Relaxed structures: R-3c LaAlO3(11-20) on Cc Cu2GeS3(010)

2 cells of LaAlO3(11-20) on 2 of Cu2GeS3(010), with [2-201] along [101]; the film is strained by −1.6% and −2.2% in the plane and +1.1% along its normal. The learned potential PET-MAD placed the film on the substrate, for up to three pairs of terminations. DFT then relaxed up to 6 Å on each side of the interface, with the rest of the substrate held and the rest of the film rigid, and the same atoms of each slab alone.

The interface (28 Al, 32 Cu, 16 Ge, 28 La, 84 O and 48 S atoms), relaxed in r2SCAN+rVV10:
236
Lattice="-4.3048 6.0674 0 -8.4963 -6.0674 0 0 0 56" pbc="T T F"
S -10.55 -0.777 7.609
S -4.15 -0.777 7.609
S -8.415 -3.732 7.702
S -6.32 2.336 7.702
Ge -10.279 -2.809 8.29
Ge -8.184 3.259 8.29
Cu -12.375 0.239 8.397
Cu -5.974 0.239 8.397
Cu -9.631 -0.06 9.6
Cu -3.231 -0.06 9.6
Cu -7.413 -3.082 9.68
S -9.548 2.242 9.657
S -3.148 2.242 9.657
Cu -5.318 2.985 9.68
S -7.436 -0.78 9.751
S -5.34 5.287 9.751
Ge -6.319 -0.128 11.529
Ge -4.224 5.94 11.529
S -8.486 -3.848 11.576
Cu -10.644 -3.025 11.56
Cu -4.243 -3.025 11.56
S -10.6 -0.742 11.559
S -4.199 -0.742 11.559
S -6.39 2.219 11.576
S -7.449 -0.81 13.427
S -9.55 2.277 13.448
S -3.15 2.277 13.448
S -5.353 5.258 13.427
Ge -7.357 -3.15 13.482
Cu -9.601 -0.001 13.455
Cu -3.2 -0.001 13.455
Ge -5.261 2.917 13.482
S -8.473 -3.805 15.268
Cu -10.616 -3.036 15.321
S -10.626 -0.771 15.329
S -4.225 -0.771 15.329
Cu -12.768 -0.002 15.275
Cu -6.367 -0.002 15.275
S -6.377 2.263 15.268
Cu -8.52 3.032 15.321
Cu -7.448 -3.034 17.141
S -7.398 -0.757 17.148
Ge -9.51 -0.117 17.115
Ge -3.109 -0.117 17.115
Cu -5.352 3.033 17.141
S -5.302 5.311 17.148
S -9.601 2.224 17.17
S -3.2 2.224 17.17
S -8.446 -3.791 19.033
S -10.649 -0.81 19.012
S -4.248 -0.81 19.012
Cu -6.4 -0.001 19.04
Cu 0 -0.001 19.04
S -6.35 2.277 19.033
Ge -10.557 -3.15 19.067
Ge -8.462 2.917 19.067
Cu -7.415 -3.036 20.906
S -7.425 -0.771 20.914
Cu -9.568 -0.002 20.86
Cu -3.167 -0.002 20.86
S -9.578 2.263 20.853
S -3.177 2.263 20.853
Cu -5.32 3.032 20.906
S -5.329 5.297 20.914
Cu -4.248 -3.034 22.726
S -10.598 -0.757 22.733
S -4.197 -0.757 22.733
Ge -12.71 -0.117 22.7
Ge -6.309 -0.117 22.7
Cu -2.152 3.033 22.726
S -8.496 -3.843 22.755
S -6.401 2.224 22.755
S -7.458 -0.81 24.595
Cu -9.602 -0.014 24.639
Cu -3.202 -0.022 24.643
S -3.132 2.247 24.597
S -9.531 2.253 24.599
S -5.361 5.256 24.595
Ge -7.332 -3.155 24.652
Ge -5.236 2.911 24.651
Cu -8.46 -6.023 26.402
Cu -10.565 -3.078 26.435
Cu -6.372 0.044 26.401
Cu -8.464 3 26.437
S -8.419 -3.766 26.473
S -10.677 -0.83 26.475
S -4.282 -0.819 26.487
S -6.321 2.301 26.471
Cu -7.221 -2.924 28.204
Ge -9.552 -0.023 28.16
Ge -3.161 0.003 28.171
Cu -5.11 3.129 28.196
S -1.036 -0.659 28.296
S -7.413 -0.643 28.319
S -9.448 2.195 28.33
S -3.016 2.219 28.358
O -10.158 -0.475 29.854
O -3.778 -0.425 29.877
O -7.942 -3.395 30.118
O -5.823 2.63 30.089
La -6.02 4.765 31.043
La -8.119 -1.292 31.082
O -12.444 0.197 31.098
La -10.3 1.774 31.05
La -3.902 1.779 31.093
O -8.212 3.26 31.107
Al -9.062 -4.242 31.224
O -10.302 -2.8 31.224
Al -11.234 -1.186 31.194
Al -4.824 -1.214 31.201
O -6.037 0.204 31.215
Al -6.977 1.858 31.215
O -6.034 -2.113 32.31
O -1.768 0.929 32.313
O -8.184 1.029 32.367
O -3.954 4.05 32.36
O -10.29 -0.45 32.521
O -3.857 -0.575 32.569
O -6.092 2.546 32.634
O -8.153 -3.651 32.682
O -8.095 -1.247 33.728
O -3.843 1.788 33.732
La -10.232 -2.766 33.829
Al -7.035 -2.762 33.844
La -12.388 0.244 33.84
Al -9.171 0.258 33.818
La -5.986 0.271 33.83
Al -2.774 0.279 33.818
La -8.143 3.286 33.839
Al -4.934 3.284 33.846
O -10.227 1.801 33.946
O -5.982 4.836 33.946
O -5.955 -1.892 35.104
O -1.7 1.143 35.099
O -10.194 -0.567 35.17
O -3.832 -0.384 35.246
O -8.058 0.956 35.173
O -5.93 2.472 35.212
O -3.815 3.988 35.18
O -8.067 -3.406 35.287
O -12.376 0.267 36.378
O -8.128 3.301 36.378
Al -9.146 -4.283 36.535
Al -11.299 -1.249 36.535
La -8.098 -1.249 36.545
Al -4.898 -1.249 36.535
La -10.251 1.785 36.526
Al -7.05 1.785 36.535
La -3.85 1.785 36.545
La -6.003 4.819 36.526
O -10.22 -2.764 36.69
O -5.972 0.269 36.69
O -5.944 -2.121 37.832
O -10.258 -0.374 37.835
O -1.696 0.912 37.832
O -6.009 2.659 37.835
O -8.067 -3.64 37.943
O -3.819 -0.606 37.943
O -8.131 1.14 37.94
O -3.883 4.173 37.94
O -8.099 -1.25 39.082
O -3.851 1.784 39.082
La -10.222 -2.766 39.23
Al -7.022 -2.766 39.239
La -12.374 0.268 39.248
Al -9.174 0.268 39.239
La -5.974 0.268 39.23
Al -2.774 0.268 39.239
La -8.126 3.302 39.248
Al -4.926 3.302 39.239
O -10.248 1.786 39.394
O -6 4.82 39.394
O -5.981 -1.891 40.538
O -10.221 -0.604 40.535
O -1.733 1.142 40.538
O -5.973 2.429 40.535
O -8.103 -3.411 40.643
O -3.855 -0.377 40.643
O -8.096 0.911 40.646
O -3.848 3.944 40.646
O -12.376 0.267 41.785
O -8.128 3.301 41.785
Al -9.146 -4.283 41.942
Al -11.299 -1.249 41.943
Al -4.898 -1.249 41.942
La -10.251 1.785 41.933
Al -7.05 1.785 41.943
La -6.003 4.819 41.933
La -8.098 -1.249 41.952
La -3.85 1.785 41.952
O -10.22 -2.764 42.097
O -5.972 0.269 42.097
O -10.227 -0.374 43.205
O -5.979 2.66 43.205
O -8.028 -3.595 43.276
O -5.906 -2.086 43.287
O -3.78 -0.562 43.276
O -1.658 0.947 43.287
O -8.118 1.147 43.356
O -3.87 4.181 43.356
O -8.068 -1.225 44.514
O -3.82 1.809 44.514
La -10.235 -2.788 44.602
Al -7.017 -2.766 44.646
La -5.987 0.245 44.602
La -12.386 0.268 44.639
Al -9.168 0.279 44.647
Al -2.769 0.268 44.646
La -8.138 3.301 44.639
Al -4.919 3.312 44.647
O -10.258 1.78 44.77
O -6.01 4.814 44.77
O -10.272 -0.621 45.824
O -6.024 2.413 45.824
O -8.191 -3.483 45.868
O -3.943 -0.449 45.868
O -6.002 -1.97 46.08
O -8.124 0.951 46.129
O -1.754 1.063 46.08
O -3.876 3.984 46.129
Al -9.036 -4.173 47.297
Al -11.169 -1.188 47.283
Al -4.788 -1.139 47.297
Al -6.921 1.845 47.283
La -8.133 -1.283 47.436
O -12.49 0.191 47.415
La -10.292 1.753 47.386
La -3.885 1.75 47.436
O -8.242 3.225 47.415
La -6.044 4.787 47.386
O -10.364 -2.873 47.594
O -6.116 0.16 47.594
O -7.81 -3.356 48.404
O -9.993 -0.296 48.375
O -3.562 -0.322 48.404
O -5.745 2.737 48.375

The strained slab of R-3c LaAlO3(11-20) alone (28 Al, 28 La and 84 O atoms), relaxed in r2SCAN+rVV10:
140
Lattice="-4.3048 6.0674 0 -8.4963 -6.0674 0 0 0 32" pbc="T T F"
O -9.944 -0.322 6.825
O -5.695 2.712 6.825
O -7.826 -3.319 6.855
O -3.578 -0.285 6.855
O -12.486 0.178 7.635
O -8.238 3.212 7.635
O -10.31 -2.828 7.834
La -8.101 -1.257 7.819
O -6.062 0.205 7.834
La -10.25 1.771 7.752
La -3.853 1.777 7.819
La -6.002 4.805 7.752
Al -8.985 -4.208 7.947
Al -4.737 -1.174 7.947
Al -11.16 -1.121 7.934
Al -6.912 1.912 7.934
O -5.942 -2.079 9.085
O -1.694 0.954 9.085
O -8.138 1.081 9.131
O -3.89 4.114 9.131
O -8.092 -3.649 9.406
O -3.844 -0.616 9.406
O -10.326 -0.43 9.361
O -6.078 2.604 9.361
O -8.075 -1.238 10.436
O -3.827 1.796 10.436
La -10.208 -2.75 10.583
Al -6.989 -2.742 10.579
La -12.365 0.261 10.618
Al -9.145 0.28 10.58
La -5.959 0.284 10.583
Al -2.741 0.292 10.579
La -8.117 3.295 10.618
Al -4.897 3.314 10.58
O -10.191 1.825 10.726
O -5.942 4.858 10.726
O -5.936 -1.859 11.863
O -8.022 0.958 11.935
O -1.688 1.175 11.863
O -3.773 3.991 11.935
O -8.044 -3.385 12.029
O -10.146 -0.55 11.956
O -3.796 -0.352 12.029
O -5.898 2.483 11.956
O -12.349 0.283 13.138
O -8.101 3.317 13.138
Al -9.119 -4.267 13.294
Al -11.271 -1.233 13.295
La -8.071 -1.233 13.304
Al -4.871 -1.233 13.294
La -10.223 1.801 13.286
Al -7.023 1.801 13.295
La -3.823 1.801 13.304
La -5.975 4.835 13.286
O -10.193 -2.748 13.45
O -5.945 0.285 13.45
O -5.917 -2.105 14.591
O -10.23 -0.358 14.595
O -1.669 0.928 14.591
O -5.982 2.675 14.595
O -8.04 -3.624 14.702
O -3.792 -0.59 14.702
O -8.104 1.156 14.699
O -3.856 4.189 14.699
O -8.072 -1.234 15.841
O -3.824 1.8 15.841
La -10.195 -2.75 15.989
Al -6.995 -2.75 15.998
La -12.347 0.284 16.008
Al -9.147 0.284 15.998
La -5.947 0.284 15.989
Al -2.747 0.284 15.998
La -8.099 3.318 16.008
Al -4.899 3.318 15.998
O -10.221 1.802 16.153
O -5.973 4.836 16.153
O -5.954 -1.875 17.298
O -10.194 -0.588 17.295
O -1.706 1.158 17.298
O -5.946 2.445 17.295
O -8.076 -3.395 17.403
O -3.828 -0.361 17.403
O -8.069 0.927 17.406
O -3.82 3.96 17.406
O -12.349 0.283 18.545
O -8.101 3.317 18.545
Al -9.119 -4.267 18.702
Al -11.271 -1.233 18.702
La -8.071 -1.233 18.711
Al -4.871 -1.233 18.702
La -10.223 1.801 18.693
Al -7.023 1.801 18.702
La -3.823 1.801 18.711
La -5.975 4.835 18.693
O -10.193 -2.748 18.857
O -5.945 0.285 18.857
O -8.001 -3.579 20.036
O -5.879 -2.07 20.047
O -3.753 -0.546 20.036
O -10.2 -0.358 19.965
O -1.631 0.963 20.047
O -5.952 2.676 19.965
O -8.091 1.163 20.116
O -3.843 4.197 20.116
O -8.041 -1.209 21.274
O -3.792 1.825 21.274
La -10.208 -2.772 21.361
Al -6.99 -2.75 21.405
La -12.359 0.284 21.399
Al -9.14 0.295 21.407
La -5.96 0.261 21.361
Al -2.742 0.284 21.405
La -8.111 3.317 21.399
Al -4.892 3.328 21.407
O -10.231 1.796 21.53
O -5.982 4.83 21.53
O -8.164 -3.466 22.628
O -10.245 -0.605 22.583
O -3.916 -0.433 22.628
O -5.997 2.429 22.583
O -5.975 -1.954 22.839
O -1.727 1.079 22.839
O -8.097 0.967 22.889
O -3.849 4 22.889
Al -11.142 -1.172 24.043
Al -6.893 1.861 24.043
Al -9.009 -4.157 24.057
Al -4.761 -1.123 24.057
La -10.265 1.769 24.146
La -6.017 4.803 24.146
La -8.106 -1.267 24.196
O -12.463 0.207 24.174
La -3.858 1.766 24.196
O -8.215 3.241 24.174
O -10.337 -2.857 24.354
O -6.089 0.176 24.354
O -9.966 -0.28 25.135
O -5.718 2.753 25.135
O -7.783 -3.34 25.164
O -3.535 -0.307 25.164

The interface (28 Al, 32 Cu, 16 Ge, 28 La, 84 O and 48 S atoms), relaxed in r2SCAN+rVV10:
236
Lattice="-4.3048 6.0674 0 -8.4963 -6.0674 0 0 0 56" pbc="T T F"
S -10.55 -0.777 7.494
S -4.15 -0.777 7.494
S -8.415 -3.732 7.587
S -6.32 2.336 7.587
Ge -10.279 -2.809 8.175
Ge -8.184 3.259 8.175
Cu -12.375 0.239 8.282
Cu -5.974 0.239 8.282
Cu -9.631 -0.06 9.486
Cu -3.231 -0.06 9.486
S -9.548 2.242 9.543
S -3.148 2.242 9.543
Cu -7.413 -3.082 9.565
S -7.436 -0.78 9.636
Cu -5.318 2.985 9.565
S -5.34 5.287 9.636
Cu -10.644 -3.025 11.445
Cu -4.243 -3.025 11.445
S -10.6 -0.742 11.444
S -4.199 -0.742 11.444
Ge -6.319 -0.128 11.415
Ge -4.224 5.94 11.415
S -8.486 -3.848 11.461
S -6.39 2.219 11.461
S -7.449 -0.81 13.312
Cu -9.601 -0.001 13.341
Cu -3.2 -0.001 13.341
S -9.55 2.277 13.333
S -3.15 2.277 13.333
S -5.353 5.258 13.312
Ge -7.357 -3.15 13.367
Ge -5.261 2.917 13.367
S -8.473 -3.805 15.153
Cu -10.616 -3.036 15.206
S -10.626 -0.771 15.214
S -4.225 -0.771 15.214
Cu -12.768 -0.002 15.161
Cu -6.367 -0.002 15.161
S -6.377 2.263 15.153
Cu -8.52 3.032 15.206
Cu -7.448 -3.034 17.026
S -7.398 -0.757 17.034
Ge -9.51 -0.117 17
Ge -3.109 -0.117 17
Cu -5.352 3.033 17.026
S -5.302 5.311 17.034
S -9.601 2.224 17.055
S -3.2 2.224 17.055
S -8.446 -3.791 18.918
S -10.649 -0.81 18.897
S -4.248 -0.81 18.897
Cu -6.4 -0.001 18.926
Cu 0 -0.001 18.926
S -6.35 2.277 18.918
Ge -10.557 -3.15 18.952
Ge -8.462 2.917 18.952
Cu -9.568 -0.002 20.746
Cu -3.167 -0.002 20.746
S -9.578 2.263 20.738
S -3.177 2.263 20.738
Cu -7.415 -3.036 20.791
S -7.425 -0.771 20.799
Cu -5.32 3.032 20.791
S -5.329 5.297 20.799
S -8.496 -3.843 22.64
Cu -4.248 -3.034 22.611
S -10.598 -0.757 22.619
S -4.197 -0.757 22.619
Ge -12.71 -0.117 22.585
Ge -6.309 -0.117 22.585
S -6.401 2.224 22.64
Cu -2.152 3.033 22.611
Ge -7.345 -3.15 24.54
S -7.471 -0.804 24.478
Cu -3.185 0.014 24.519
S -9.543 2.238 24.477
S -3.141 2.275 24.474
Ge -5.252 2.926 24.547
S -5.345 5.271 24.48
Cu -9.654 -0.036 24.595
S -8.493 -3.807 26.33
Cu -4.187 -2.981 26.301
Cu -12.746 0.019 26.342
Cu -6.3 0.003 26.282
S -6.388 2.265 26.337
Cu -10.612 -3.046 26.358
S -4.192 -0.749 26.376
S -10.651 -0.801 26.498
Cu -7.049 -2.793 27.68
S -1.11 -0.781 28.048
S -3.226 2.155 28.07
S -7.373 -0.651 28.184
Ge -9.455 0.084 28.176
S -9.435 2.287 28.212
Cu -5.279 3.047 28.154
Ge -3.28 -0.12 28.394
O -9.819 -0.15 29.943
O -5.432 2.982 30.128
O -1.446 1.182 30.317
O -5.763 -1.888 30.353
La -3.395 2.08 31.077
La -5.575 5.153 31.143
O -9.741 -2.428 31.188
La -7.62 -0.937 31.174
O -5.537 0.591 31.215
La -9.806 2.133 31.218
Al -4.567 -0.992 31.349
O -11.903 0.604 31.331
O -7.683 3.616 31.344
Al -8.833 -4.037 31.402
Al -10.749 -0.88 31.358
Al -6.469 2.184 31.366
O -7.536 -3.079 32.387
O -3.292 -0.038 32.388
O -7.738 1.243 32.371
O -3.485 4.262 32.358
O -9.822 -0.26 32.748
O -5.603 2.754 32.82
O -5.395 -1.533 32.888
O -1.144 1.513 32.91
O -9.794 2.113 33.856
O -5.537 5.153 33.852
La -9.769 -2.426 34.009
Al -6.547 -2.434 33.982
La -11.92 0.596 33.982
Al -8.724 0.604 33.956
La -5.504 0.607 33.998
Al -2.305 0.597 33.971
La -7.66 3.639 33.974
Al -4.48 3.633 33.957
O -7.647 -0.92 34.066
O -3.394 2.117 34.091
O -7.664 -3.318 35.212
O -3.413 -0.287 35.214
O -7.627 1.471 35.214
O -3.376 4.509 35.211
O -9.759 -0.038 35.415
O -5.505 3.007 35.439
O -5.549 -1.818 35.467
O -1.294 1.215 35.466
O -9.764 -2.435 36.525
O -5.515 0.599 36.525
Al -8.689 -3.953 36.682
Al -10.841 -0.919 36.683
La -7.641 -0.919 36.673
Al -4.441 -0.919 36.682
La -9.793 2.114 36.692
Al -6.593 2.115 36.683
La -3.392 2.114 36.673
La -5.545 5.148 36.692
O -11.919 0.596 36.837
O -7.671 3.63 36.837
O -7.642 -3.081 37.979
O -3.394 -0.047 37.979
O -7.634 1.24 37.982
O -3.385 4.274 37.982
O -5.519 -1.562 38.09
O -9.76 -0.274 38.087
O -1.271 1.472 38.09
O -5.512 2.76 38.087
O -9.792 2.115 39.229
O -5.544 5.149 39.229
La -9.765 -2.436 39.395
Al -6.564 -2.436 39.386
La -11.917 0.598 39.377
Al -8.717 0.598 39.386
La -5.517 0.597 39.395
Al -2.316 0.598 39.386
La -7.669 3.631 39.377
Al -4.469 3.631 39.386
O -7.643 -0.921 39.541
O -3.395 2.113 39.541
O -7.605 -3.311 40.686
O -3.357 -0.277 40.686
O -7.67 1.47 40.683
O -3.422 4.504 40.683
O -5.484 -1.791 40.791
O -9.796 -0.045 40.793
O -1.235 1.243 40.791
O -5.547 2.989 40.793
O -9.764 -2.435 41.932
O -5.515 0.599 41.932
Al -8.689 -3.953 42.089
Al -10.841 -0.919 42.09
La -7.641 -0.919 42.081
Al -4.441 -0.919 42.089
La -9.793 2.114 42.099
Al -6.593 2.115 42.09
La -3.392 2.114 42.081
La -5.545 5.148 42.099
O -11.919 0.596 42.244
O -7.671 3.63 42.244
O -7.594 -3.064 43.323
O -3.346 -0.03 43.323
O -7.685 1.221 43.323
O -3.437 4.254 43.323
O -5.475 -1.558 43.54
O -9.807 -0.28 43.538
O -1.227 1.475 43.54
O -5.559 2.753 43.538
O -9.793 2.114 44.681
O -5.544 5.148 44.681
La -9.766 -2.436 44.79
Al -6.566 -2.431 44.793
La -11.919 0.598 44.757
Al -8.718 0.59 44.793
La -5.518 0.598 44.79
Al -2.317 0.603 44.793
La -7.671 3.631 44.757
Al -4.47 3.623 44.793
O -7.642 -0.921 44.902
O -3.394 2.113 44.902
O -7.695 -3.321 45.92
O -3.447 -0.288 45.92
O -7.587 1.477 45.917
O -3.339 4.511 45.917
O -5.541 -1.772 46.36
O -9.742 -0.069 46.36
O -1.293 1.262 46.36
O -5.493 2.965 46.36
Al -8.515 -3.852 47.424
Al -11.018 -1.025 47.422
Al -4.267 -0.818 47.424
Al -6.769 2.009 47.422
O -9.766 -2.437 47.5
La -7.642 -0.921 47.536
O -5.517 0.597 47.5
La -3.394 2.113 47.536
La -9.794 2.114 47.6
La -5.546 5.148 47.6
O -11.918 0.595 47.655
O -7.67 3.629 47.655
O -7.366 -2.978 48.544
O -3.117 0.056 48.544
O -7.921 1.134 48.541
O -3.673 4.167 48.541

The strained slab of R-3c LaAlO3(11-20) alone (28 Al, 28 La and 84 O atoms), relaxed in r2SCAN+rVV10:
140
Lattice="-4.3048 6.0674 0 -8.4963 -6.0674 0 0 0 32" pbc="T T F"
O -5.769 -1.897 6.834
O -9.54 0.042 6.834
O -1.52 1.137 6.834
O -5.292 3.075 6.834
O -9.778 -2.444 7.738
O -5.53 0.59 7.738
La -7.655 -0.928 7.761
La -9.807 2.106 7.82
La -3.406 2.106 7.761
La -5.559 5.14 7.82
O -11.931 0.589 7.883
O -7.683 3.623 7.883
Al -8.877 -4.064 7.954
Al -4.629 -1.03 7.954
Al -10.68 -0.825 7.954
Al -6.432 2.209 7.954
O -7.596 -3.106 8.999
O -3.348 -0.073 8.999
O -7.713 1.251 8.998
O -3.464 4.285 8.998
O -5.443 -1.559 9.459
O -9.866 -0.295 9.459
O -1.195 1.475 9.459
O -5.618 2.739 9.459
O -9.806 2.107 10.46
O -5.558 5.141 10.461
La -9.778 -2.444 10.612
Al -6.573 -2.45 10.583
La -11.931 0.59 10.582
Al -8.735 0.596 10.583
La -5.53 0.59 10.612
Al -2.325 0.584 10.583
La -7.683 3.624 10.582
Al -4.487 3.629 10.583
O -7.655 -0.928 10.69
O -3.407 2.106 10.69
O -7.671 -3.327 11.828
O -3.423 -0.293 11.828
O -7.637 1.472 11.829
O -3.388 4.505 11.829
O -5.55 -1.821 12.061
O -9.76 -0.031 12.06
O -1.302 1.212 12.061
O -5.512 3.003 12.06
O -9.777 -2.442 13.139
O -5.529 0.591 13.139
Al -8.702 -3.96 13.296
Al -10.854 -0.926 13.297
La -7.654 -0.926 13.287
Al -4.454 -0.926 13.296
La -9.806 2.107 13.306
Al -6.606 2.107 13.297
La -3.405 2.107 13.287
La -5.558 5.141 13.306
O -11.933 0.589 13.451
O -7.684 3.623 13.451
O -7.655 -3.088 14.593
O -3.407 -0.054 14.593
O -7.647 1.233 14.596
O -3.399 4.267 14.596
O -5.532 -1.569 14.704
O -9.773 -0.281 14.701
O -1.284 1.465 14.704
O -5.525 2.752 14.701
O -9.805 2.108 15.843
O -5.557 5.142 15.843
La -9.778 -2.443 16.01
Al -6.577 -2.443 16
La -11.93 0.59 15.991
Al -8.73 0.59 16
La -5.53 0.59 16.01
Al -2.329 0.59 16
La -7.682 3.624 15.991
Al -4.482 3.624 16
O -7.656 -0.928 16.155
O -3.408 2.106 16.155
O -7.618 -3.318 17.3
O -3.37 -0.284 17.3
O -7.683 1.463 17.297
O -3.435 4.497 17.297
O -5.497 -1.798 17.405
O -9.809 -0.052 17.407
O -1.248 1.236 17.405
O -5.56 2.982 17.407
O -9.777 -2.442 18.547
O -5.529 0.591 18.547
Al -8.702 -3.96 18.703
Al -10.854 -0.926 18.704
La -7.654 -0.926 18.695
Al -4.454 -0.926 18.703
La -9.806 2.107 18.713
Al -6.606 2.107 18.704
La -3.405 2.107 18.695
La -5.558 5.141 18.713
O -11.933 0.589 18.858
O -7.684 3.623 18.858
O -7.607 -3.071 19.938
O -3.359 -0.037 19.938
O -7.698 1.214 19.938
O -3.45 4.247 19.938
O -5.488 -1.565 20.154
O -9.82 -0.287 20.152
O -1.24 1.468 20.154
O -5.572 2.746 20.152
O -9.806 2.107 21.295
O -5.557 5.141 21.295
La -9.779 -2.443 21.404
Al -6.579 -2.438 21.407
La -11.932 0.59 21.372
Al -8.731 0.583 21.407
La -5.531 0.591 21.404
Al -2.331 0.595 21.407
La -7.684 3.624 21.372
Al -4.483 3.616 21.407
O -7.656 -0.928 21.516
O -3.407 2.106 21.516
O -7.708 -3.328 22.534
O -3.46 -0.295 22.534
O -7.6 1.47 22.532
O -3.352 4.503 22.532
O -5.554 -1.779 22.974
O -9.755 -0.076 22.974
O -1.306 1.254 22.974
O -5.506 2.958 22.974
Al -8.528 -3.859 24.038
Al -11.031 -1.032 24.036
Al -4.28 -0.825 24.038
Al -6.782 2.002 24.036
O -9.779 -2.444 24.114
La -7.655 -0.928 24.15
O -5.53 0.59 24.114
La -3.407 2.106 24.15
La -9.807 2.107 24.214
La -5.559 5.14 24.214
O -11.931 0.588 24.269
O -7.683 3.622 24.269
O -7.379 -2.985 25.158
O -3.131 0.048 25.158
O -7.934 1.127 25.155
O -3.686 4.16 25.155
